Relaxed crystal structures

LaRu4P12 (Im-3), relaxed in r2SCAN:
{"group": "Im-3", "cell": {"a": 8.085}, "sites": [["La", "2a", 0, 0, 0], ["Ru", "8c", 0.25, 0.25, 0.25], ["P", "24g", 0, 0.1439, 0.3583]]}

LaRu2B6 (Immm), relaxed in r2SCAN:
{"group": "Immm", "cell": {"a": 6.56, "b": 8.519, "c": 3.324}, "sites": [["La", "2a", 0, 0, 0], ["Ru", "4h", 0, 0.3399, 0.5], ["B", "4f", 0.1418, 0.5, 0], ["B", "8n", 0.2357, 0.3071, 0]]}

Ru4B5P (P-6m2), relaxed in r2SCAN:
{"group": "P-6m2", "cell": {"a": 2.913, "c": 13.592}, "sites": [["P", "1e", "2/3", "1/3", 0], ["Ru", "2h", "1/3", "2/3", 0.1331], ["Ru", "2i", "2/3", "1/3", 0.3966], ["B", "2i", "2/3", "1/3", 0.2368], ["B", "2h", "1/3", "2/3", 0.2927], ["B", "1d", "1/3", "2/3", 0.5]]}

LaRu4B4 (P42/nmc), relaxed in r2SCAN:
{"group": "P4_2/nmc", "origin": 1, "cell": {"a": 5.408, "c": 7.391}, "sites": [["La", "2b", 0, 0, 0.5], ["Ru", "8g", 0, 0.2431, 0.1366], ["B", "8g", 0, 0.3267, 0.8484]]}

Ru5B2P (I4/mcm), relaxed in r2SCAN:
{"group": "I4/mcm", "cell": {"a": 5.569, "c": 11.674}, "sites": [["Ru", "4c", 0, 0, 0], ["Ru", "16l", 0.1689, 0.6689, 0.1445], ["P", "4a", 0, 0, 0.25], ["B", "8h", 0.3784, 0.8784, 0]]}

Ru8B7P (P-6m2), relaxed in r2SCAN:
{"group": "P-6m2", "cell": {"a": 5.846, "c": 5.678}, "sites": [["P", "1a", 0, 0, 0], ["B", "1b", 0, 0, 0.5], ["B", "3j", 0.5014, 0.4986, 0], ["B", "3k", 0.5038, 0.4962, 0.5], ["Ru", "6n", 0.1713, 0.8287, 0.2545], ["Ru", "2i", "2/3", "1/3", 0.2504]]}

Ru7B6P (P-6), relaxed in r2SCAN:
{"group": "P-6", "cell": {"a": 7.757, "c": 2.834}, "sites": [["P", "1a", 0, 0, 0], ["B", "3j", 0.2948, 0.8579, 0], ["B", "3j", 0.7037, 0.1455, 0], ["Ru", "3k", 0.2064, 0.2583, 0.5], ["Ru", "3k", 0.472, 0.0982, 0.5], ["Ru", "1d", "1/3", "2/3", 0.5]]}

Ru8B7P (Amm2), relaxed in r2SCAN:
{"group": "Amm2", "cell": {"a": 2.836, "b": 11.68, "c": 10.129}, "sites": [["P", "2a", 0, 0, 0], ["B", "2a", 0, 0, 0.5037], ["B", "4d", 0, 0.2554, 0.0009], ["B", "4d", 0, 0.1289, 0.2572], ["B", "4d", 0, 0.1278, 0.7406], ["Ru", "2b", 0.5, 0, 0.1813], ["Ru", "2b", 0.5, 0, 0.667], ["Ru", "4e", 0.5, 0.2476, 0.1641], ["Ru", "4e", 0.5, 0.1234, 0.4205], ["Ru", "4e", 0.5, 0.135, 0.9084]]}

Ru8B7P (Pmm2), relaxed in r2SCAN:
{"group": "Pmm2", "cell": {"a": 2.835, "b": 11.733, "c": 5.044}, "sites": [["P", "1a", 0, 0, 0], ["B", "1b", 0, 0.5, 0.0018], ["B", "2g", 0, 0.2621, 0.0022], ["B", "2g", 0, 0.1344, 0.4973], ["B", "2g", 0, 0.3782, 0.4983], ["Ru", "1c", 0.5, 0, 0.3636], ["Ru", "1d", 0.5, 0.5, 0.332], ["Ru", "2h", 0.5, 0.2548, 0.3291], ["Ru", "2h", 0.5, 0.139, 0.8267], ["Ru", "2h", 0.5, 0.3798, 0.8308]]}

Ru8B7P (Pmm2), relaxed in r2SCAN:
{"group": "Pmm2", "cell": {"a": 2.838, "b": 5.833, "c": 10.141}, "sites": [["P", "1a", 0, 0, 0], ["B", "1b", 0, 0.5, -0.0021], ["B", "2g", 0, 0.2612, 0.2544], ["B", "1a", 0, 0, 0.4957], ["B", "1b", 0, 0.5, 0.4953], ["B", "2g", 0, 0.2518, 0.7356], ["Ru", "1c", 0.5, 0, 0.1792], ["Ru", "1d", 0.5, 0.5, 0.1626], ["Ru", "2h", 0.5, 0.2526, 0.416], ["Ru", "1c", 0.5, 0, 0.6601], ["Ru", "1d", 0.5, 0.5, 0.6578], ["Ru", "2h", 0.5, 0.263, 0.9048]]}

Ru8B7P (C2), relaxed in r2SCAN:
{"group": "C2", "cell": {"a": 10.448, "b": 5.064, "c": 6.383, "beta": 95.63}, "sites": [["P", "2a", 0, 0, 0], ["B", "2b", 0, 0.4968, 0.5], ["B", "4c", 0.1261, 0.5011, 0.129], ["B", "4c", 0.2508, -0.0006, 0.256], ["B", "4c", 0.3725, 0.5018, 0.3731], ["Ru", "4c", 0.8066, 0.827, 0.0603], ["Ru", "4c", 0.9366, 0.3454, 0.1911], ["Ru", "4c", 0.0657, 0.8289, 0.3208], ["Ru", "4c", 0.1868, 0.3322, 0.4373]]}

LaRuB4 (Cmmm), relaxed in r2SCAN:
{"group": "Cmmm", "cell": {"a": 7.56, "b": 9.613, "c": 3.683}, "sites": [["La", "4i", 0, 0.3027, 0], ["Ru", "4g", 0.1803, 0, 0], ["B", "4j", 0, 0.0882, 0.5], ["B", "4h", 0.3611, 0, 0.5], ["B", "8q", 0.2172, 0.154, 0.5]]}

Ru6B8P (Cm), relaxed in r2SCAN:
{"group": "Cm", "cell": {"a": 5.162, "b": 8.954, "c": 6.667, "beta": 104.97}, "sites": [["P", "2a", 0, 0, 0], ["B", "4b", -0.0081, 0.3339, -0.0218], ["Ru", "2a", 0.4281, 0, 0.2014], ["Ru", "4b", 0.3865, 0.3191, 0.2016], ["Ru", "2a", 0.2605, 0, 0.7517], ["Ru", "4b", 0.2453, 0.3277, 0.7541], ["B", "2a", 0.1365, 0, 0.4081], ["B", "4b", 0.1404, 0.3328, 0.4233], ["B", "2a", 0.5127, 0, 0.5359], ["B", "4b", 0.5111, 0.3352, 0.5358]]}

Ru9B7P (Pm), relaxed in r2SCAN:
{"group": "Pm", "cell": {"a": 8.571, "b": 2.879, "c": 8.578, "beta": 120.08}, "sites": [["P", "1a", 0.005, 0, 0], ["B", "1a", 0.6473, 0, 0.0042], ["B", "1a", -0.0049, 0, 0.3447], ["B", "1a", 0.3527, 0, 0.3404], ["B", "1a", 0.6537, 0, 0.3362], ["B", "1a", 0.0028, 0, 0.6741], ["B", "1a", 0.3435, 0, 0.687], ["B", "1a", 0.6608, 0, 0.6637], ["Ru", "1b", 0.1199, 0.5, 0.2418], ["Ru", "1b", 0.4419, 0.5, 0.2184], ["Ru", "1b", 0.7715, 0.5, 0.2277], ["Ru", "1b", 0.115, 0.5, 0.5653], ["Ru", "1b", 0.4443, 0.5, 0.5615], ["Ru", "1b", 0.7779, 0.5, 0.5616], ["Ru", "1b", 0.13, 0.5, 0.8909], ["Ru", "1b", 0.4372, 0.5, 0.9014], ["Ru", "1b", 0.7624, 0.5, 0.8892]]}

Ru8B7P (Amm2), relaxed in r2SCAN:
{"group": "Amm2", "cell": {"a": 2.925, "b": 11.355, "c": 10.133}, "sites": [["P", "2a", 0, 0, 0], ["B", "4d", 0, 0.2536, 0.0001], ["B", "2a", 0, 0, 0.4987], ["B", "2b", 0.5, 0, 0.2568], ["B", "2b", 0.5, 0, 0.7384], ["B", "4e", 0.5, 0.2492, 0.2466], ["Ru", "4d", 0, 0.127, 0.1713], ["Ru", "4d", 0, 0.1253, 0.6639], ["Ru", "4e", 0.5, 0.1249, 0.4169], ["Ru", "4e", 0.5, 0.1295, 0.9094]]}
